Relaxed structures from a DFT study of Ag on Zn's site at the coherent twin boundary on (111) in ZnTe (F-43m)

They can include metastable forms and reference structures, such as a clean host or a free molecule. Learned potentials proposed many of the starting structures, and made any amorphous part.

A guest at one site (AgTe120Zn119, charge -1), relaxed in r2SCAN:
240
Lattice="12.9704 -7.4884 0 0 14.9769 0 0 0 35.3345" pbc="T T T"
Te 6.486 -3.745 2.63
Te 10.809 -3.745 2.632
Te 0 0 2.633
Te 4.322 -0.001 2.632
Te 8.647 0 2.622
Te 2.161 3.744 2.632
Te 6.484 3.744 2.63
Te 10.809 3.745 2.632
Te 0 7.489 2.63
Te 4.323 7.488 2.622
Te 8.648 7.488 2.632
Te 2.162 11.234 2.632
Zn 8.647 -4.993 3.522
Zn 2.161 -1.248 3.527
Zn 6.487 -1.247 3.515
Zn 10.807 -1.247 3.515
Zn 0 2.495 3.527
Zn 4.323 2.496 3.522
Zn 8.647 2.494 3.515
Zn 2.164 6.242 3.515
Zn 6.483 6.241 3.515
Zn 10.81 6.241 3.527
Zn 0 9.985 3.522
Zn 4.324 9.982 3.515
Te 8.649 -4.994 6.16
Te 2.163 -1.249 6.163
Te 6.492 -1.247 6.152
Te 10.805 -1.243 6.152
Te 0 2.497 6.163
Te 4.321 2.495 6.16
Te 8.644 2.49 6.152
Te 2.166 6.245 6.152
Te 6.479 6.241 6.152
Te 10.807 6.24 6.163
Te 0 9.987 6.16
Te 4.326 9.978 6.152
Zn 4.333 -2.502 7.04
Zn 0 5.003 7.04
Zn 8.637 4.987 7.04
Zn 10.809 -6.241 7.071
Zn 8.65 -2.498 7.057
Zn 2.161 1.248 7.071
Zn 6.482 1.246 7.057
Zn 10.809 1.251 7.057
Zn 4.321 4.991 7.057
Zn 2.162 8.74 7.057
Zn 6.488 8.735 7.057
Zn 0 12.481 7.07
Te 10.819 -6.246 9.711
Te 4.345 -2.509 9.678
Te 8.657 -2.5 9.704
Te 2.151 1.242 9.711
Te 6.476 1.241 9.704
Te 10.807 1.259 9.704
Te 0 5.017 9.678
Te 4.313 4.988 9.704
Te 8.625 4.98 9.678
Te 2.163 8.747 9.704
Te 6.494 8.729 9.704
Te 0 12.492 9.711
Zn 8.661 -5.001 10.603
Zn 2.192 -1.266 10.607
Zn 6.491 -1.258 10.594
Zn 10.813 -1.238 10.594
Zn 0 2.531 10.607
Zn 4.309 2.488 10.603
Zn 8.635 2.495 10.594
Zn 6.478 6.231 10.594
Zn 10.778 6.223 10.607
Zn 2.156 6.251 10.594
Zn 0 10.001 10.603
Zn 4.335 9.983 10.594
Te 8.663 -5.002 13.242
Te 2.235 -1.29 13.205
Te 6.511 -1.26 13.234
Te 10.806 -1.22 13.234
Te 4.307 2.486 13.242
Te 8.623 2.48 13.234
Te 0 2.58 13.205
Te 6.459 6.228 13.234
Te 10.736 6.198 13.205
Te 2.164 6.269 13.234
Te 0 10.004 13.242
Te 4.347 9.969 13.234
Zn 6.504 -3.755 14.108
Zn 10.833 -3.724 14.095
Ag 0 0 14.128
Zn 4.329 -0.032 14.094
Zn 8.647 0 14.114
Zn 6.466 3.733 14.108
Zn 2.137 3.765 14.094
Zn 10.778 3.755 14.094
Zn 0 7.51 14.108
Zn 4.323 7.488 14.114
Zn 8.641 7.457 14.095
Zn 2.192 11.244 14.095
Te 10.809 -3.753 16.759
Te 6.485 -3.745 16.764
Te 4.315 0.004 16.759
Te 8.647 0 16.768
Te 2.161 3.735 16.759
Te 6.485 3.744 16.764
Te 10.816 3.749 16.759
Te 0 7.488 16.764
Te 4.323 7.488 16.768
Te 8.655 7.492 16.759
Te 2.154 11.238 16.759
Te 0 0 16.869
Zn 4.316 -2.492 17.629
Zn 8.656 -2.503 17.634
Zn 6.475 1.243 17.634
Zn 10.809 1.259 17.634
Zn 0 4.983 17.629
Zn 4.314 4.986 17.634
Zn 8.654 4.996 17.629
Zn 2.161 8.748 17.634
Zn 6.495 8.731 17.634
Zn 10.827 -6.251 17.67
Zn 2.143 1.237 17.67
Zn 0 12.502 17.67
Te 10.793 -6.232 20.328
Te 4.321 -2.495 20.292
Te 8.644 -2.497 20.295
Te 10.81 1.245 20.295
Te 2.176 1.256 20.328
Te 6.486 1.251 20.295
Te 0 4.989 20.292
Te 4.326 4.992 20.295
Te 8.649 4.994 20.292
Te 2.16 8.734 20.295
Te 6.483 8.739 20.295
Te 0 12.463 20.328
Zn 8.637 -4.987 21.19
Zn 10.808 -1.252 21.168
Zn 2.159 -1.247 21.178
Zn 6.482 -1.247 21.168
Zn 0 2.493 21.178
Zn 4.333 2.501 21.19
Zn 8.65 2.498 21.168
Zn 2.161 6.237 21.168
Zn 6.488 6.242 21.168
Zn 10.811 6.241 21.178
Zn 0 9.973 21.19
Zn 4.32 9.986 21.168
Te 8.64 -4.988 23.842
Te 2.163 -1.249 23.835
Te 6.484 -1.247 23.826
Te 10.808 -1.25 23.826
Te 0 2.498 23.835
Te 4.33 2.5 23.842
Te 8.648 2.496 23.826
Te 2.162 6.239 23.826
Te 6.486 6.241 23.826
Te 10.807 6.239 23.835
Te 0 9.976 23.842
Te 4.322 9.985 23.826
Zn 6.478 -3.741 24.717
Zn 10.807 -3.744 24.714
Zn 0 0 24.713
Zn 4.324 0 24.714
Zn 8.647 0 24.709
Zn 2.163 3.744 24.714
Zn 6.491 3.748 24.717
Zn 10.808 3.743 24.714
Zn 0 7.481 24.717
Zn 4.323 7.488 24.709
Zn 8.646 7.489 24.714
Zn 2.161 11.231 24.714
Te 6.483 -3.743 27.378
Te 10.808 -3.744 27.377
Te 0 0 27.377
Te 4.324 0 27.377
Te 8.647 0 27.373
Te 2.162 3.744 27.377
Te 6.488 3.746 27.378
Te 10.808 3.744 27.377
Te 0 7.485 27.378
Te 4.323 7.488 27.373
Te 8.646 7.489 27.377
Te 2.162 11.232 27.377
Zn 8.646 -4.992 28.259
Zn 2.162 -1.248 28.261
Zn 6.486 -1.247 28.262
Zn 10.807 -1.248 28.262
Zn 0 2.496 28.261
Zn 4.325 2.497 28.259
Zn 8.648 2.495 28.261
Zn 2.163 6.24 28.261
Zn 6.485 6.242 28.262
Zn 10.809 6.24 28.261
Zn 0 9.983 28.259
Zn 4.323 9.983 28.262
Te 8.647 -4.993 30.907
Te 2.162 -1.248 30.908
Te 6.485 -1.248 30.908
Te 10.808 -1.248 30.908
Te 0 2.496 30.908
Te 4.323 2.496 30.907
Te 8.647 2.496 30.908
Te 2.162 6.241 30.908
Te 6.485 6.24 30.908
Te 10.808 6.24 30.908
Te 0 9.985 30.907
Te 4.323 9.984 30.908
Zn 10.809 -6.24 31.791
Zn 4.324 -2.496 31.791
Zn 8.647 -2.497 31.791
Zn 2.162 1.248 31.791
Zn 6.484 1.248 31.791
Zn 10.809 1.249 31.791
Zn 0 4.992 31.791
Zn 4.323 4.991 31.791
Zn 8.647 4.992 31.791
Zn 2.161 8.737 31.791
Zn 6.486 8.737 31.791
Zn 0 12.481 31.791
Te 10.809 -6.241 34.437
Te 4.324 -2.496 34.437
Te 8.647 -2.498 34.435
Te 2.161 1.248 34.437
Te 6.484 1.248 34.435
Te 10.809 1.249 34.435
Te 0 4.992 34.437
Te 4.323 4.991 34.435
Te 8.647 4.992 34.437
Te 2.161 8.738 34.435
Te 6.486 8.736 34.435
Te 0 12.481 34.437
Zn 6.486 -3.745 35.323
Zn 10.809 -3.745 35.324
Zn 0 0 35.325
Zn 4.323 0 35.325
Zn 8.647 0 35.317
Zn 2.161 3.744 35.325
Zn 6.485 3.744 35.323
Zn 10.809 3.745 35.324
Zn 0 7.489 35.323
Zn 4.323 7.488 35.317
Zn 8.648 7.488 35.324
Zn 2.162 11.233 35.325

A guest at one site (AgTe120Zn119, charge -1), relaxed in r2SCAN:
240
Lattice="12.9704 -7.4884 0 0 14.9769 0 0 0 35.3345" pbc="T T T"
Te 6.485 -3.744 2.627
Te 10.816 -3.749 2.622
Te 4.315 -0.004 2.621
Te 8.647 0 2.631
Te 2.155 3.739 2.622
Te 6.486 3.744 2.627
Te 10.81 3.753 2.622
Te 0 7.488 2.627
Te 4.324 7.489 2.631
Te 8.655 7.485 2.621
Te 2.161 11.242 2.622
Te 0 0 2.729
Zn 8.655 -4.996 3.493
Zn 10.81 -1.26 3.497
Zn 2.143 -1.237 3.531
Zn 6.475 -1.243 3.497
Zn 0 2.475 3.531
Zn 4.317 2.492 3.493
Zn 8.657 2.503 3.497
Zn 2.161 6.229 3.497
Zn 6.496 6.246 3.497
Zn 10.828 6.251 3.531
Zn 0 9.993 3.493
Zn 4.314 9.991 3.497
Te 8.65 -4.994 6.155
Te 2.177 -1.257 6.189
Te 6.487 -1.251 6.157
Te 10.811 -1.246 6.157
Te 0 2.513 6.189
Te 4.321 2.495 6.155
Te 8.644 2.497 6.157
Te 2.16 6.243 6.157
Te 6.484 6.237 6.158
Te 10.794 6.232 6.189
Te 0 9.988 6.155
Te 4.327 9.985 6.157
Zn 10.811 -6.242 7.045
Zn 8.65 -2.497 7.035
Zn 2.159 1.247 7.044
Zn 6.483 1.246 7.035
Zn 10.808 1.251 7.035
Zn 4.321 4.991 7.035
Zn 2.163 8.74 7.035
Zn 6.488 8.735 7.035
Zn 0 12.484 7.044
Zn 4.333 -2.501 7.057
Zn 0 5.003 7.057
Zn 8.638 4.987 7.057
Te 10.808 -6.24 9.713
Te 4.329 -2.499 9.72
Te 8.649 -2.496 9.704
Te 2.163 1.249 9.713
Te 6.484 1.247 9.704
Te 10.808 1.25 9.704
Te 0 4.999 9.72
Te 4.322 4.992 9.704
Te 8.642 4.989 9.72
Te 2.162 8.738 9.704
Te 6.486 8.735 9.704
Te 0 12.48 9.712
Zn 8.646 -4.992 10.589
Zn 2.163 -1.249 10.59
Zn 6.49 -1.248 10.591
Zn 10.806 -1.244 10.591
Zn 0 2.497 10.591
Zn 4.324 2.497 10.589
Zn 8.645 2.492 10.591
Zn 2.165 6.244 10.591
Zn 6.48 6.241 10.591
Zn 10.808 6.24 10.591
Zn 0 9.984 10.589
Zn 4.325 9.98 10.591
Te 8.646 -4.992 13.24
Te 2.162 -1.248 13.242
Te 6.487 -1.247 13.242
Te 10.807 -1.247 13.242
Te 0 2.496 13.242
Te 4.325 2.497 13.24
Te 8.647 2.494 13.242
Te 2.163 6.241 13.242
Te 6.484 6.241 13.242
Te 10.809 6.24 13.242
Te 0 9.983 13.24
Te 4.324 9.983 13.242
Zn 6.485 -3.744 14.12
Zn 10.808 -3.744 14.12
Zn 0 0 14.121
Zn 4.324 0 14.12
Zn 8.647 0 14.125
Zn 2.162 3.744 14.12
Zn 6.486 3.745 14.12
Zn 10.809 3.744 14.12
Zn 0 7.487 14.12
Zn 4.324 7.488 14.125
Zn 8.647 7.489 14.12
Zn 2.162 11.232 14.12
Te 6.485 -3.744 16.769
Te 10.809 -3.744 16.769
Te 0 0 16.77
Te 4.324 0 16.769
Te 8.647 0 16.772
Te 2.162 3.744 16.769
Te 6.486 3.745 16.769
Te 10.809 3.744 16.769
Te 0 7.488 16.769
Te 4.324 7.488 16.772
Te 8.647 7.489 16.769
Te 2.162 11.232 16.769
Zn 10.809 -6.24 17.654
Zn 4.323 -2.496 17.653
Zn 8.647 -2.497 17.653
Zn 2.162 1.248 17.654
Zn 6.485 1.249 17.653
Zn 10.81 1.248 17.653
Zn 0 4.992 17.654
Zn 4.324 4.991 17.653
Zn 8.648 4.992 17.654
Zn 2.161 8.737 17.653
Zn 6.486 8.737 17.653
Zn 0 12.48 17.654
Te 10.809 -6.24 20.299
Te 4.323 -2.496 20.299
Te 8.646 -2.497 20.298
Te 2.162 1.248 20.299
Te 6.485 1.249 20.298
Te 10.81 1.248 20.298
Te 0 4.992 20.299
Te 4.324 4.992 20.298
Te 8.648 4.992 20.299
Te 2.161 8.736 20.298
Te 6.486 8.737 20.298
Te 0 12.48 20.299
Zn 8.647 -4.992 21.187
Zn 2.161 -1.248 21.186
Zn 6.485 -1.247 21.184
Zn 10.808 -1.249 21.184
Zn 0 2.495 21.186
Zn 4.324 2.496 21.187
Zn 8.648 2.495 21.184
Zn 2.163 6.24 21.184
Zn 6.485 6.241 21.184
Zn 10.809 6.241 21.186
Zn 0 9.985 21.187
Zn 4.323 9.984 21.184
Te 8.646 -4.992 23.828
Te 2.161 -1.248 23.827
Te 6.485 -1.246 23.825
Te 10.807 -1.249 23.825
Te 0 2.495 23.827
Te 4.325 2.497 23.828
Te 8.649 2.495 23.825
Te 2.164 6.239 23.825
Te 6.485 6.243 23.825
Te 10.81 6.241 23.827
Te 0 9.983 23.828
Te 4.321 9.983 23.825
Zn 6.481 -3.742 24.716
Zn 10.809 -3.745 24.722
Zn 0 0 24.728
Zn 4.323 0 24.722
Zn 8.647 0 24.724
Zn 2.161 3.744 24.722
Zn 6.49 3.747 24.716
Zn 10.809 3.745 24.722
Zn 0 7.483 24.716
Zn 4.324 7.488 24.724
Zn 8.648 7.488 24.722
Zn 2.162 11.233 24.722
Te 6.474 -3.738 27.362
Te 10.809 -3.748 27.369
Te 0 0 27.374
Te 4.321 0.002 27.369
Te 8.647 0 27.373
Te 2.162 3.741 27.369
Te 10.812 3.746 27.369
Te 6.497 3.751 27.362
Te 0 7.475 27.362
Te 4.324 7.489 27.373
Te 8.65 7.49 27.369
Te 2.159 11.234 27.369
Zn 8.635 -4.985 28.25
Zn 10.808 -1.254 28.268
Zn 2.161 -1.247 28.28
Zn 6.481 -1.244 28.268
Zn 0 2.495 28.28
Zn 4.337 2.504 28.251
Zn 8.653 2.498 28.268
Zn 2.163 6.234 28.268
Zn 6.49 6.245 28.268
Zn 10.81 6.241 28.28
Zn 0 9.97 28.251
Zn 4.318 9.987 28.268
Te 8.626 -4.98 30.878
Te 10.808 -1.259 30.904
Te 2.152 -1.242 30.91
Te 6.477 -1.242 30.904
Te 0 2.485 30.91
Te 4.344 2.508 30.878
Te 8.657 2.501 30.904
Te 2.163 6.23 30.904
Te 6.494 6.247 30.904
Te 10.819 6.246 30.91
Te 0 9.961 30.878
Te 4.314 9.989 30.904
Zn 10.779 -6.223 31.802
Zn 4.31 -2.488 31.799
Zn 8.636 -2.495 31.789
Zn 10.814 1.238 31.789
Zn 2.192 1.265 31.802
Zn 6.492 1.257 31.789
Zn 0 4.976 31.799
Zn 4.335 4.993 31.789
Zn 8.662 5.001 31.799
Zn 2.157 8.727 31.789
Zn 6.479 8.746 31.789
Zn 0 12.447 31.802
Te 10.736 -6.198 34.401
Te 4.307 -2.486 34.44
Te 8.624 -2.48 34.431
Te 10.807 1.22 34.431
Te 2.235 1.29 34.401
Te 6.511 1.26 34.431
Te 0 4.973 34.44
Te 4.347 5.008 34.431
Te 8.664 5.002 34.44
Te 2.164 8.708 34.431
Te 6.46 8.749 34.431
Te 0 12.396 34.401
Zn 10.778 -3.755 35.291
Zn 6.466 -3.733 35.305
Ag 0 0 35.322
Zn 4.329 0.032 35.292
Zn 8.647 0 35.312
Zn 2.192 3.733 35.292
Zn 10.834 3.724 35.292
Zn 6.504 3.755 35.305
Zn 0 7.467 35.305
Zn 4.324 7.488 35.312
Zn 8.641 7.521 35.291
Zn 2.137 11.212 35.292
